Relaxed structures: Rh(001) on ZnO(11−20) (wurtzite structure)

The metal film is strained to fit the substrate, and the learned potential PET-MAD placed it. DFT then relaxed the substrate's upper half and the film's two nearest planes, with the rest of the film rigid.

The strained film alone (48 Rh atoms), relaxed in r2SCAN+rVV10:
48
Lattice="-5.5862 5.1955 0 -5.5862 -10.391 0 0 0 26.9032" pbc="T T F"
Rh -6.399 -2.709 15.408
Rh -6.78 -7.314 15.476
Rh -4.612 -0.855 15.465
Rh -2.904 1.132 15.458
Rh -7.648 -4.774 15.643
Rh -9.387 -6.691 15.739
Rh -5.612 1.66 15.746
Rh -5.808 -9.867 15.762
Rh -3.909 -3.614 15.771
Rh -9.442 -2.638 15.782
Rh -2.057 -1.562 15.757
Rh -7.488 -0.383 15.758
Rh -3.876 -5.768 17.487
Rh -5.799 -4.161 17.533
Rh -5.69 -7.993 17.624
Rh -9.44 -4.552 17.554
Rh -1.991 -3.628 17.554
Rh -7.573 -2.292 17.617
Rh -5.704 -0.159 17.644
Rh -5.723 3.689 17.556
Rh -7.583 -6.298 17.659
Rh -3.84 -1.894 17.654
Rh -1.987 0.241 17.654
Rh -3.862 1.96 17.661
Rh -5.72 -9.933 19.462
Rh -7.582 -8.201 19.462
Rh -9.444 -6.469 19.462
Rh -5.72 -6.036 19.462
Rh -7.582 -4.304 19.462
Rh -3.858 -3.871 19.462
Rh -9.444 -2.573 19.462
Rh -5.72 -2.14 19.462
Rh -1.996 -1.707 19.462
Rh -7.582 -0.408 19.462
Rh -3.858 0.025 19.462
Rh -5.72 1.757 19.462
Rh -5.72 -7.985 21.356
Rh -7.582 -6.253 21.356
Rh -3.858 -5.82 21.356
Rh -9.444 -4.521 21.356
Rh -5.72 -4.088 21.356
Rh -1.996 -3.655 21.356
Rh -7.582 -2.356 21.356
Rh -3.858 -1.923 21.356
Rh -5.72 -0.191 21.356
Rh -1.996 0.242 21.356
Rh -3.858 1.973 21.356
Rh -5.72 3.705 21.356

The substrate's slab alone (36 O and 36 Zn atoms), relaxed in r2SCAN+rVV10:
72
Lattice="-5.5862 5.1955 0 -5.5862 -10.391 0 0 0 26.9032" pbc="T T F"
O -7.411 -4.538 5.5
O -9.349 -1.941 5.501
O -3.763 -1.941 5.501
O -7.411 0.658 5.5
O -1.825 0.658 5.5
O -3.763 3.254 5.501
Zn -7.66 -7.906 5.732
Zn -9.097 -5.309 5.737
Zn -3.511 -5.309 5.737
Zn -7.66 -2.711 5.732
Zn -2.074 -2.711 5.732
Zn -3.511 -0.113 5.737
Zn -4.68 -7.77 7.082
O -6.534 -7.146 7.118
Zn -6.493 -5.173 7.08
O -10.225 -4.547 7.119
O -4.639 -4.547 7.119
Zn -4.68 -2.575 7.082
O -6.534 -1.95 7.118
Zn -6.493 0.022 7.08
Zn -0.907 0.022 7.08
O -4.639 0.648 7.119
Zn -4.68 2.621 7.082
O -6.534 3.245 7.118
Zn -7.448 -7.795 8.748
Zn -9.31 -5.197 8.748
Zn -3.724 -5.197 8.748
O -7.448 -4.571 8.748
Zn -7.448 -2.6 8.748
Zn -1.862 -2.6 8.748
O -9.31 -1.973 8.748
O -3.724 -1.973 8.748
Zn -3.724 -0.002 8.748
O -7.448 0.624 8.748
O -1.862 0.624 8.748
O -3.724 3.222 8.748
Zn -4.667 -7.802 10.335
Zn -6.505 -5.205 10.335
Zn -4.667 -2.607 10.335
Zn -6.505 -0.009 10.335
Zn -0.919 -0.009 10.335
Zn -4.667 2.589 10.335
O -6.532 -7.178 10.367
O -10.225 -4.58 10.368
O -4.639 -4.58 10.368
O -6.532 -1.983 10.367
O -4.639 0.615 10.368
O -6.532 3.213 10.367
Zn -7.483 -7.798 12.016
Zn -9.274 -5.201 12.016
Zn -3.688 -5.201 12.016
O -7.423 -4.571 11.972
Zn -7.483 -2.603 12.016
Zn -1.897 -2.603 12.016
O -9.333 -1.974 11.971
O -3.747 -1.974 11.971
Zn -3.688 -0.005 12.016
O -7.423 0.624 11.972
O -1.837 0.624 11.972
O -3.747 3.222 11.971
Zn -4.866 -7.937 13.357
Zn -6.303 -5.339 13.357
Zn -4.866 -2.741 13.357
Zn -6.303 -0.143 13.357
Zn -0.717 -0.143 13.357
Zn -4.866 2.454 13.357
O -6.556 -7.165 13.593
O -10.199 -4.567 13.593
O -4.613 -4.567 13.593
O -6.556 -1.969 13.593
O -4.613 0.628 13.593
O -6.556 3.226 13.593

The strained film alone (48 Rh atoms), relaxed in r2SCAN+rVV10:
48
Lattice="-5.5862 5.1955 0 -5.5862 -10.391 0 0 0 26.9032" pbc="T T F"
Rh -6.019 -6.31 15.915
Rh -7.881 -4.578 15.915
Rh -4.157 -4.145 15.915
Rh -9.743 -2.846 15.915
Rh -6.019 -2.413 15.915
Rh -2.295 -1.98 15.915
Rh -7.881 -0.681 15.915
Rh -4.157 -0.248 15.915
Rh -0.433 0.185 15.915
Rh -6.019 1.483 15.915
Rh -2.295 1.916 15.915
Rh -4.157 3.648 15.915
Rh -6.018 -8.258 17.733
Rh -7.88 -6.526 17.733
Rh -4.156 -6.093 17.733
Rh -9.742 -4.794 17.733
Rh -6.018 -4.361 17.733
Rh -2.294 -3.928 17.733
Rh -7.88 -2.629 17.733
Rh -4.156 -2.196 17.733
Rh -6.018 -0.464 17.733
Rh -2.294 -0.032 17.733
Rh -4.156 1.7 17.733
Rh -6.018 3.432 17.733
Rh -6.018 -6.309 19.613
Rh -7.88 -4.578 19.613
Rh -4.156 -4.145 19.613
Rh -9.742 -2.846 19.613
Rh -6.018 -2.413 19.613
Rh -2.294 -1.98 19.613
Rh -7.88 -0.681 19.613
Rh -4.156 -0.248 19.613
Rh -0.432 0.185 19.613
Rh -6.018 1.484 19.613
Rh -2.294 1.917 19.613
Rh -4.156 3.649 19.613
Rh -6.018 -8.258 21.508
Rh -7.88 -6.526 21.508
Rh -4.156 -6.093 21.508
Rh -9.742 -4.794 21.508
Rh -6.018 -4.361 21.508
Rh -2.294 -3.928 21.508
Rh -7.88 -2.629 21.508
Rh -4.156 -2.196 21.508
Rh -6.018 -0.464 21.508
Rh -2.294 -0.032 21.508
Rh -4.156 1.7 21.508
Rh -6.018 3.432 21.508
